Relaxed structures from a DFT study of the reaction H* + H* → H2(g) (recombinative desorption) at neighbouring atoms of two dimers in one row (Ge-H and Ge-H) on otherwise clean Si(001)-2×1, with its top two layers of Ge

They can include metastable forms and reference structures, such as a clean host or a free molecule. Learned potentials proposed many of the starting structures, and made any amorphous part.

A slab (Ge32H34Si80), relaxed in r2SCAN+rVV10 with the first 64 atoms held:
146
Lattice="15.3748 0 0 0 15.3748 0 0 0 22.5" pbc="T T F"
H 1.922 0.789 6
H 5.766 0.789 6
H 9.609 0.789 6
H 13.453 0.789 6
H 1.922 3.055 6
H 5.766 3.055 6
H 9.609 3.055 6
H 13.453 3.055 6
H 1.922 4.633 6
H 5.766 4.633 6
H 9.609 4.633 6
H 13.453 4.633 6
H 1.922 6.899 6
H 5.766 6.899 6
H 9.609 6.899 6
H 13.453 6.899 6
H 1.922 8.476 6
H 5.766 8.476 6
H 9.609 8.476 6
H 13.453 8.476 6
H 1.922 10.742 6
H 5.766 10.742 6
H 9.609 10.742 6
H 13.453 10.742 6
H 1.922 12.32 6
H 5.766 12.32 6
H 9.609 12.32 6
H 13.453 12.32 6
H 1.922 14.586 6
H 5.766 14.586 6
H 9.609 14.586 6
H 13.453 14.586 6
Si 1.922 1.922 6.968
Si 5.766 1.922 6.968
Si 9.609 1.922 6.968
Si 13.453 1.922 6.968
Si 1.922 5.766 6.968
Si 5.766 5.766 6.968
Si 9.609 5.766 6.968
Si 13.453 5.766 6.968
Si 1.922 9.609 6.968
Si 5.766 9.609 6.968
Si 9.609 9.609 6.968
Si 13.453 9.609 6.968
Si 1.922 13.453 6.968
Si 5.766 13.453 6.968
Si 9.609 13.453 6.968
Si 13.453 13.453 6.968
Si 0 1.922 8.327
Si 3.844 1.922 8.327
Si 7.687 1.922 8.327
Si 11.531 1.922 8.327
Si 0 5.766 8.327
Si 3.844 5.766 8.327
Si 7.687 5.766 8.327
Si 11.531 5.766 8.327
Si 0 9.609 8.327
Si 3.844 9.609 8.327
Si 7.687 9.609 8.327
Si 11.531 9.609 8.327
Si 0 13.453 8.327
Si 3.844 13.453 8.327
Si 7.687 13.453 8.327
Si 11.531 13.453 8.327
Si 7.654 0 9.692
Si 11.545 0.001 9.681
Si 15.333 -0.001 9.693
Si 3.879 3.843 9.688
Si 7.674 3.844 9.68
Si 11.566 3.843 9.688
Si 15.352 3.847 9.689
Si 3.861 7.688 9.686
Si 7.643 7.688 9.671
Si 11.554 7.687 9.673
Si 15.345 7.688 9.682
Si 3.884 11.53 9.69
Si 7.671 11.531 9.678
Si 11.569 11.531 9.684
Si 15.36 11.528 9.687
Si 3.864 15.373 9.688
Si 9.595 7.704 10.934
Si 1.929 3.845 10.98
Si 9.62 3.858 10.978
Si 1.913 7.688 10.982
Si 1.935 11.53 10.982
Si 9.62 11.528 10.965
Si 1.911 15.372 10.98
Si 9.606 15.369 10.985
Si 5.788 3.841 11.107
Si 13.459 3.858 11.123
Si 5.755 7.693 11.11
Si 13.446 7.69 11.098
Si 5.789 11.529 11.115
Si 13.466 11.522 11.112
Si 5.756 15.364 11.123
Si 13.421 15.369 11.118
Si 1.919 1.922 12.305
Si 9.611 1.929 12.303
Si 1.921 5.765 12.312
Si 9.632 5.8 12.264
Si 1.924 9.609 12.315
Si 9.614 9.602 12.267
Si 9.586 13.442 12.299
Si 1.919 13.452 12.314
Si 5.765 1.922 12.501
Si 13.45 1.926 12.503
Si 5.759 5.767 12.489
Si 13.431 5.789 12.519
Si 5.784 9.606 12.512
Si 13.433 9.598 12.513
Si 5.785 13.443 12.522
Si 13.435 13.439 12.507
Ge 0.054 1.786 13.846
Ge 3.784 2.054 13.845
Ge 11.465 2.083 13.849
Ge 3.79 5.632 13.849
Ge 7.774 5.837 13.779
Ge 0.047 5.91 13.847
Ge 11.42 5.943 13.822
Ge 0.047 9.469 13.845
Ge 11.419 9.521 13.801
Ge 7.807 9.598 13.797
Ge 3.799 9.745 13.848
Ge 11.441 13.197 13.825
Ge 3.794 13.309 13.849
Ge 0.044 13.581 13.846
Ge 7.749 1.763 13.852
Ge 7.784 13.462 13.853
Ge 8.755 3.814 14.706
Ge 0.965 3.85 14.68
Ge 2.874 7.692 14.687
Ge 0.966 11.525 14.685
Ge 10.466 15.329 14.689
Ge 2.87 15.366 14.681
Ge 8.524 7.702 15.2
Ge 8.486 11.512 15.178
Ge 3.331 3.842 15.535
Ge 0.507 7.69 15.542
Ge 3.334 11.527 15.54
Ge 8.143 15.318 15.544
Ge 0.502 15.371 15.534
Ge 11.073 3.959 15.556
Ge 11.015 7.728 15.641
Ge 10.977 11.412 15.614
H 7.654 7.674 16.474
H 7.662 11.473 16.483

A slab (Ge32H34Si80), relaxed in r2SCAN+rVV10 with the first 64 atoms held:
146
Lattice="15.3748 0 0 0 15.3748 0 0 0 25" pbc="T T F"
H 1.922 0.789 6
H 5.766 0.789 6
H 9.609 0.789 6
H 13.453 0.789 6
H 1.922 3.055 6
H 5.766 3.055 6
H 9.609 3.055 6
H 13.453 3.055 6
H 1.922 4.633 6
H 5.766 4.633 6
H 9.609 4.633 6
H 13.453 4.633 6
H 1.922 6.899 6
H 5.766 6.899 6
H 9.609 6.899 6
H 13.453 6.899 6
H 1.922 8.476 6
H 5.766 8.476 6
H 9.609 8.476 6
H 13.453 8.476 6
H 1.922 10.742 6
H 5.766 10.742 6
H 9.609 10.742 6
H 13.453 10.742 6
H 1.922 12.32 6
H 5.766 12.32 6
H 9.609 12.32 6
H 13.453 12.32 6
H 1.922 14.586 6
H 5.766 14.586 6
H 9.609 14.586 6
H 13.453 14.586 6
Si 1.922 1.922 6.968
Si 5.766 1.922 6.968
Si 9.609 1.922 6.968
Si 13.453 1.922 6.968
Si 1.922 5.766 6.968
Si 5.766 5.766 6.968
Si 9.609 5.766 6.968
Si 13.453 5.766 6.968
Si 1.922 9.609 6.968
Si 5.766 9.609 6.968
Si 9.609 9.609 6.968
Si 13.453 9.609 6.968
Si 1.922 13.453 6.968
Si 5.766 13.453 6.968
Si 9.609 13.453 6.968
Si 13.453 13.453 6.968
Si 0 1.922 8.327
Si 3.844 1.922 8.327
Si 7.687 1.922 8.327
Si 11.531 1.922 8.327
Si 0 5.766 8.327
Si 3.844 5.766 8.327
Si 7.687 5.766 8.327
Si 11.531 5.766 8.327
Si 0 9.609 8.327
Si 3.844 9.609 8.327
Si 7.687 9.609 8.327
Si 11.531 9.609 8.327
Si 0 13.453 8.327
Si 3.844 13.453 8.327
Si 7.687 13.453 8.327
Si 11.531 13.453 8.327
Si 7.655 0 9.692
Si 11.545 0.001 9.681
Si 15.333 -0.001 9.694
Si 3.879 3.843 9.688
Si 7.674 3.844 9.679
Si 11.567 3.843 9.688
Si 15.353 3.847 9.689
Si 3.861 7.688 9.686
Si 7.643 7.688 9.671
Si 11.554 7.687 9.673
Si 15.345 7.688 9.682
Si 3.884 11.531 9.691
Si 7.672 11.531 9.678
Si 11.569 11.531 9.684
Si 15.36 11.529 9.687
Si 3.864 15.373 9.688
Si 9.595 7.704 10.935
Si 1.929 3.847 10.98
Si 9.62 3.857 10.978
Si 1.914 7.688 10.983
Si 1.935 11.531 10.982
Si 9.62 11.529 10.964
Si 1.912 15.373 10.98
Si 9.606 15.369 10.985
Si 5.788 3.841 11.107
Si 13.459 3.858 11.124
Si 5.755 7.693 11.11
Si 13.446 7.69 11.098
Si 5.789 11.528 11.115
Si 13.466 11.522 11.113
Si 5.756 15.364 11.123
Si 13.422 15.37 11.119
Si 1.92 1.923 12.305
Si 9.612 1.929 12.303
Si 1.921 5.766 12.314
Si 9.632 5.799 12.264
Si 1.925 9.61 12.315
Si 9.615 9.603 12.268
Si 9.585 13.443 12.3
Si 1.919 13.453 12.315
Si 5.766 1.921 12.501
Si 13.451 1.926 12.503
Si 5.759 5.766 12.49
Si 13.432 5.789 12.519
Si 5.785 9.606 12.513
Si 13.434 9.599 12.514
Si 5.786 13.442 12.521
Si 13.435 13.439 12.508
Ge 0.055 1.787 13.846
Ge 3.785 2.053 13.844
Ge 11.467 2.082 13.85
Ge 7.774 5.839 13.78
Ge 0.047 5.911 13.85
Ge 11.42 5.942 13.821
Ge 0.048 9.47 13.845
Ge 11.42 9.523 13.803
Ge 7.808 9.599 13.798
Ge 3.799 9.742 13.847
Ge 11.442 13.195 13.826
Ge 3.796 13.305 13.85
Ge 0.045 13.582 13.847
Ge 7.75 1.763 13.852
Ge 3.791 5.629 13.851
Ge 7.784 13.463 13.855
Ge 8.756 3.815 14.704
Ge 0.964 3.851 14.683
Ge 2.875 7.689 14.688
Ge 0.967 11.526 14.686
Ge 10.466 15.327 14.689
Ge 2.873 15.363 14.679
Ge 8.527 7.703 15.201
Ge 8.487 11.513 15.18
Ge 3.331 3.839 15.536
Ge 0.508 7.691 15.543
Ge 3.335 11.524 15.541
Ge 8.144 15.319 15.543
Ge 0.507 15.372 15.535
Ge 11.075 3.96 15.556
Ge 11.017 7.727 15.643
Ge 10.979 11.411 15.618
H 7.657 7.675 16.476
H 7.664 11.475 16.485

A slab (Ge32H36Si80), relaxed in r2SCAN+rVV10 with the first 64 atoms held:
148
Lattice="15.3748 0 0 0 15.3748 0 0 0 25" pbc="T T F"
H 1.922 0.789 6
H 5.766 0.789 6
H 9.609 0.789 6
H 13.453 0.789 6
H 1.922 3.055 6
H 5.766 3.055 6
H 9.609 3.055 6
H 13.453 3.055 6
H 1.922 4.633 6
H 5.766 4.633 6
H 9.609 4.633 6
H 13.453 4.633 6
H 1.922 6.899 6
H 5.766 6.899 6
H 9.609 6.899 6
H 13.453 6.899 6
H 1.922 8.476 6
H 5.766 8.476 6
H 9.609 8.476 6
H 13.453 8.476 6
H 1.922 10.742 6
H 5.766 10.742 6
H 9.609 10.742 6
H 13.453 10.742 6
H 1.922 12.32 6
H 5.766 12.32 6
H 9.609 12.32 6
H 13.453 12.32 6
H 1.922 14.586 6
H 5.766 14.586 6
H 9.609 14.586 6
H 13.453 14.586 6
Si 1.922 1.922 6.968
Si 5.766 1.922 6.968
Si 9.609 1.922 6.968
Si 13.453 1.922 6.968
Si 1.922 5.766 6.968
Si 5.766 5.766 6.968
Si 9.609 5.766 6.968
Si 13.453 5.766 6.968
Si 1.922 9.609 6.968
Si 5.766 9.609 6.968
Si 9.609 9.609 6.968
Si 13.453 9.609 6.968
Si 1.922 13.453 6.968
Si 5.766 13.453 6.968
Si 9.609 13.453 6.968
Si 13.453 13.453 6.968
Si 0 1.922 8.327
Si 3.844 1.922 8.327
Si 7.687 1.922 8.327
Si 11.531 1.922 8.327
Si 0 5.766 8.327
Si 3.844 5.766 8.327
Si 7.687 5.766 8.327
Si 11.531 5.766 8.327
Si 0 9.609 8.327
Si 3.844 9.609 8.327
Si 7.687 9.609 8.327
Si 11.531 9.609 8.327
Si 0 13.453 8.327
Si 3.844 13.453 8.327
Si 7.687 13.453 8.327
Si 11.531 13.453 8.327
Si 3.863 -0.001 9.685
Si 7.651 0.002 9.689
Si 11.544 0.003 9.679
Si 15.34 0.001 9.685
Si 3.879 3.842 9.685
Si 7.674 3.841 9.679
Si 11.567 3.842 9.688
Si 15.356 3.844 9.685
Si 3.86 7.687 9.684
Si 7.655 7.687 9.684
Si 11.55 7.687 9.678
Si 15.337 7.687 9.688
Si 3.882 11.532 9.688
Si 7.668 11.532 9.678
Si 11.564 11.531 9.684
Si 15.359 11.531 9.684
Si 1.913 0 10.978
Si 9.6 0.003 10.979
Si 1.931 3.845 10.978
Si 9.618 3.841 10.978
Si 1.911 7.687 10.98
Si 9.604 7.689 10.97
Si 1.933 11.533 10.98
Si 9.614 11.53 10.97
Si 13.434 0.007 11.101
Si 5.784 3.836 11.102
Si 13.467 3.85 11.116
Si 5.754 7.69 11.107
Si 13.435 7.683 11.111
Si 5.784 11.535 11.112
Si 13.465 11.528 11.107
Si 5.751 15.369 11.117
Si 1.921 1.922 12.305
Si 9.61 1.922 12.32
Si 1.921 5.765 12.311
Si 9.641 5.765 12.287
Si 1.921 9.61 12.309
Si 9.609 9.609 12.285
Si 1.923 13.455 12.311
Si 9.579 13.454 12.288
Si 5.767 1.921 12.497
Si 13.451 1.922 12.495
Si 5.755 5.759 12.478
Si 13.435 5.766 12.508
Si 5.766 9.608 12.494
Si 13.452 9.61 12.494
Si 5.783 13.452 12.51
Si 13.464 13.458 12.478
Ge 0.053 1.788 13.841
Ge 3.789 2.052 13.841
Ge 3.793 5.626 13.846
Ge 11.444 5.673 13.842
Ge 7.754 5.784 13.784
Ge 0.046 5.901 13.842
Ge 0.051 9.472 13.843
Ge 7.77 9.607 13.796
Ge 11.448 9.61 13.796
Ge 3.792 9.745 13.842
Ge 3.798 13.315 13.844
Ge 11.466 13.431 13.786
Ge 7.775 13.544 13.843
Ge 0.052 13.589 13.845
Ge 7.737 1.774 13.861
Ge 11.482 2.067 13.859
Ge 10.504 0.05 14.719
Ge 0.97 3.847 14.678
Ge 8.718 3.791 14.718
Ge 2.875 7.686 14.678
Ge 0.968 11.529 14.679
Ge 2.871 15.369 14.68
Ge 8.407 7.688 15.12
Ge 10.882 7.661 15.099
Ge 10.812 11.528 15.121
Ge 8.337 11.556 15.1
Ge 0.5 0.003 15.532
Ge 3.339 3.838 15.532
Ge 11.086 3.873 15.534
Ge 0.508 7.685 15.531
Ge 3.336 11.531 15.532
Ge 8.135 15.344 15.534
H 7.787 7.66 16.525
H 11.443 7.694 16.529
H 7.773 11.522 16.529
H 11.432 11.556 16.525

A slab (Ge32H34Si80), relaxed in r2SCAN+rVV10 with the first 64 atoms held:
146
Lattice="15.3748 0 0 0 15.3748 0 0 0 25" pbc="T T F"
H 1.922 0.789 6
H 5.766 0.789 6
H 9.609 0.789 6
H 13.453 0.789 6
H 1.922 3.055 6
H 5.766 3.055 6
H 9.609 3.055 6
H 13.453 3.055 6
H 1.922 4.633 6
H 5.766 4.633 6
H 9.609 4.633 6
H 13.453 4.633 6
H 1.922 6.899 6
H 5.766 6.899 6
H 9.609 6.899 6
H 13.453 6.899 6
H 1.922 8.476 6
H 5.766 8.476 6
H 9.609 8.476 6
H 13.453 8.476 6
H 1.922 10.742 6
H 5.766 10.742 6
H 9.609 10.742 6
H 13.453 10.742 6
H 1.922 12.32 6
H 5.766 12.32 6
H 9.609 12.32 6
H 13.453 12.32 6
H 1.922 14.586 6
H 5.766 14.586 6
H 9.609 14.586 6
H 13.453 14.586 6
Si 1.922 1.922 6.968
Si 5.766 1.922 6.968
Si 9.609 1.922 6.968
Si 13.453 1.922 6.968
Si 1.922 5.766 6.968
Si 5.766 5.766 6.968
Si 9.609 5.766 6.968
Si 13.453 5.766 6.968
Si 1.922 9.609 6.968
Si 5.766 9.609 6.968
Si 9.609 9.609 6.968
Si 13.453 9.609 6.968
Si 1.922 13.453 6.968
Si 5.766 13.453 6.968
Si 9.609 13.453 6.968
Si 13.453 13.453 6.968
Si 0 1.922 8.327
Si 3.844 1.922 8.327
Si 7.687 1.922 8.327
Si 11.531 1.922 8.327
Si 0 5.766 8.327
Si 3.844 5.766 8.327
Si 7.687 5.766 8.327
Si 11.531 5.766 8.327
Si 0 9.609 8.327
Si 3.844 9.609 8.327
Si 7.687 9.609 8.327
Si 11.531 9.609 8.327
Si 0 13.453 8.327
Si 3.844 13.453 8.327
Si 7.687 13.453 8.327
Si 11.531 13.453 8.327
Si 3.861 0 9.683
Si 7.649 0.001 9.687
Si 11.544 0.002 9.679
Si 15.341 0.001 9.684
Si 3.877 3.842 9.684
Si 7.672 3.842 9.678
Si 11.567 3.842 9.688
Si 15.358 3.844 9.682
Si 3.859 7.687 9.683
Si 7.658 7.689 9.69
Si 11.55 7.688 9.681
Si 15.338 7.686 9.687
Si 3.881 11.532 9.687
Si 7.671 11.53 9.683
Si 11.564 11.53 9.687
Si 15.361 11.531 9.682
Si 1.912 0 10.978
Si 9.599 0.004 10.976
Si 1.931 3.845 10.978
Si 9.617 3.844 10.977
Si 1.912 7.687 10.979
Si 9.61 7.697 10.986
Si 1.933 11.533 10.979
Si 9.618 11.53 10.983
Si 13.436 0.006 11.098
Si 5.781 3.835 11.098
Si 13.47 3.845 11.111
Si 5.751 7.688 11.107
Si 13.437 7.681 11.11
Si 5.781 11.535 11.111
Si 13.468 11.53 11.105
Si 5.747 15.371 11.112
Si 1.921 1.922 12.306
Si 9.607 1.924 12.313
Si 1.92 5.765 12.31
Si 9.633 5.768 12.293
Si 1.92 9.61 12.307
Si 9.589 9.616 12.317
Si 1.923 13.454 12.311
Si 9.57 13.457 12.293
Si 5.763 1.922 12.493
Si 13.453 1.92 12.492
Si 5.747 5.756 12.475
Si 13.442 5.761 12.501
Si 5.753 9.607 12.491
Si 13.461 9.611 12.488
Si 5.776 13.455 12.504
Si 13.469 13.459 12.474
Ge 0.053 1.785 13.841
Ge 3.788 2.054 13.841
Ge 11.48 2.054 13.847
Ge 3.789 5.626 13.847
Ge 11.457 5.645 13.835
Ge 7.741 5.778 13.785
Ge 0.047 5.899 13.841
Ge 0.053 9.471 13.844
Ge 7.738 9.608 13.813
Ge 11.473 9.609 13.807
Ge 3.785 9.744 13.844
Ge 3.796 13.315 13.843
Ge 11.476 13.416 13.784
Ge 0.053 13.59 13.846
Ge 7.762 13.556 13.839
Ge 7.733 1.77 13.853
Ge 10.507 0.035 14.701
Ge 0.968 3.844 14.679
Ge 8.719 3.786 14.708
Ge 2.872 7.685 14.681
Ge 0.966 11.53 14.681
Ge 2.875 15.37 14.68
Ge 10.887 7.645 15.086
Ge 8.396 7.684 15.118
Ge 10.813 11.526 15.143
Ge 8.31 11.566 15.098
Ge 0.507 0.003 15.534
Ge 3.335 3.837 15.534
Ge 11.085 3.852 15.527
Ge 0.503 7.683 15.533
Ge 3.334 11.531 15.533
Ge 8.142 15.348 15.534
H 7.782 7.645 16.525
H 7.746 11.546 16.527
